Relaxed crystal structures

ScHfVSiO8 (I-4m2), relaxed in r2SCAN:
{"group": "I-4m2", "cell": {"a": 6.652, "c": 6.065}, "sites": [["Hf", "2a", 0, 0, 0], ["Sc", "2c", 0, 0.5, 0.25], ["V", "2b", 0, 0, 0.5], ["Si", "2d", 0, 0.5, 0.75], ["O", "8i", 0.1904, 0, 0.6852], ["O", "8i", 0.3113, 0, 0.0776]]}

Li3Ti3V5Co8Ge8 (R3m), relaxed in r2SCAN:
{"group": "R3m", "cell": {"a": 7.918, "c": 19.34}, "sites": [["Li", "9b", 0.501, 0.499, 0], ["V", "3a", 0, 0, 0.1249], ["V", "9b", 0.4986, 0.5014, 0.128], ["V", "3a", 0, 0, 0.6175], ["Ti", "9b", 0.4931, 0.5069, 0.6201], ["Co", "3a", 0, 0, 0.2477], ["Co", "9b", 0.4954, 0.5046, 0.247], ["Co", "3a", 0, 0, 0.7476], ["Co", "9b", 0.5011, 0.4989, 0.7507], ["Ge", "3a", 0, 0, 0.3764], ["Ge", "9b", 0.5029, 0.4971, 0.3772], ["Ge", "3a", 0, 0, 0.8701], ["Ge", "9b", 0.4975, 0.5025, 0.8714]]}

Li3Ti3V5Co8Si8 (R3m), relaxed in r2SCAN:
{"group": "R3m", "cell": {"a": 7.795, "c": 19.045}, "sites": [["Li", "9b", 0.5007, 0.4993, 0], ["V", "3a", 0, 0, 0.1251], ["V", "9b", 0.4987, 0.5013, 0.1282], ["V", "3a", 0, 0, 0.6182], ["Ti", "9b", 0.493, 0.507, 0.6205], ["Co", "3a", 0, 0, 0.2479], ["Co", "9b", 0.4952, 0.5048, 0.2472], ["Co", "3a", 0, 0, 0.7482], ["Co", "9b", 0.5009, 0.4991, 0.751], ["Si", "3a", 0, 0, 0.377], ["Si", "9b", 0.5024, 0.4976, 0.378], ["Si", "3a", 0, 0, 0.8698], ["Si", "9b", 0.4977, 0.5023, 0.8715]]}

Li3Ta5V3Fe3Co5Si8 (R3m), relaxed in r2SCAN:
{"group": "R3m", "cell": {"a": 7.944, "c": 19.266}, "sites": [["Li", "9b", 0.4984, 0.5016, 0], ["Ta", "3a", 0, 0, 0.1214], ["V", "9b", 0.4995, 0.5005, 0.126], ["Ta", "3a", 0, 0, 0.615], ["Ta", "9b", 0.4936, 0.5064, 0.6172], ["Co", "3a", 0, 0, 0.247], ["Fe", "9b", 0.4997, 0.5003, 0.2413], ["Co", "3a", 0, 0, 0.7463], ["Co", "9b", 0.5025, 0.4975, 0.747], ["Si", "3a", 0, 0, 0.3759], ["Si", "9b", 0.5004, 0.4996, 0.3742], ["Si", "3a", 0, 0, 0.8663], ["Si", "9b", 0.4997, 0.5003, 0.8684]]}

Li3Ti3V5Co8Si8 (Pmm2), relaxed in r2SCAN:
{"group": "Pmm2", "cell": {"a": 3.898, "b": 15.49, "c": 5.534}, "sites": [["Li", "1a", 0, 0, 0], ["Li", "2h", 0.5, 0.3737, 0.4993], ["Ti", "1c", 0.5, 0, 0.7256], ["Ti", "2g", 0, 0.374, 0.2262], ["V", "2g", 0, 0.1281, 0.2571], ["V", "2h", 0.5, 0.2455, 0.7573], ["V", "1d", 0.5, 0.5, 0.7613], ["Co", "1a", 0, 0, 0.4848], ["Co", "2h", 0.5, 0.1256, 0.0031], ["Co", "2g", 0, 0.248, 0.5032], ["Co", "2h", 0.5, 0.3731, 0.9852], ["Co", "1b", 0, 0.5, 0.5049], ["Si", "1c", 0.5, 0, 0.2493], ["Si", "2g", 0, 0.1273, 0.7473], ["Si", "2h", 0.5, 0.2462, 0.2476], ["Si", "2g", 0, 0.3738, 0.7484], ["Si", "1d", 0.5, 0.5, 0.2409]]}

Ti3V5Co8Cu3Si8 (Pmm2), relaxed in r2SCAN:
{"group": "Pmm2", "cell": {"a": 3.9, "b": 15.51, "c": 5.624}, "sites": [["Cu", "1a", 0, 0, 0], ["Cu", "2h", 0.5, 0.3745, 0.4979], ["Ti", "1c", 0.5, 0, 0.7144], ["Ti", "2g", 0, 0.3736, 0.2146], ["V", "2g", 0, 0.1296, 0.2606], ["V", "2h", 0.5, 0.2439, 0.7603], ["V", "1d", 0.5, 0.5, 0.7719], ["Co", "1a", 0, 0, 0.4812], ["Co", "2h", 0.5, 0.1254, 0.0032], ["Co", "2g", 0, 0.2482, 0.5038], ["Co", "2h", 0.5, 0.3715, 0.9826], ["Co", "1b", 0, 0.5, 0.5032], ["Si", "1c", 0.5, 0, 0.2471], ["Si", "2g", 0, 0.1269, 0.7466], ["Si", "2h", 0.5, 0.2462, 0.2475], ["Si", "2g", 0, 0.3738, 0.7452], ["Si", "1d", 0.5, 0.5, 0.2413]]}
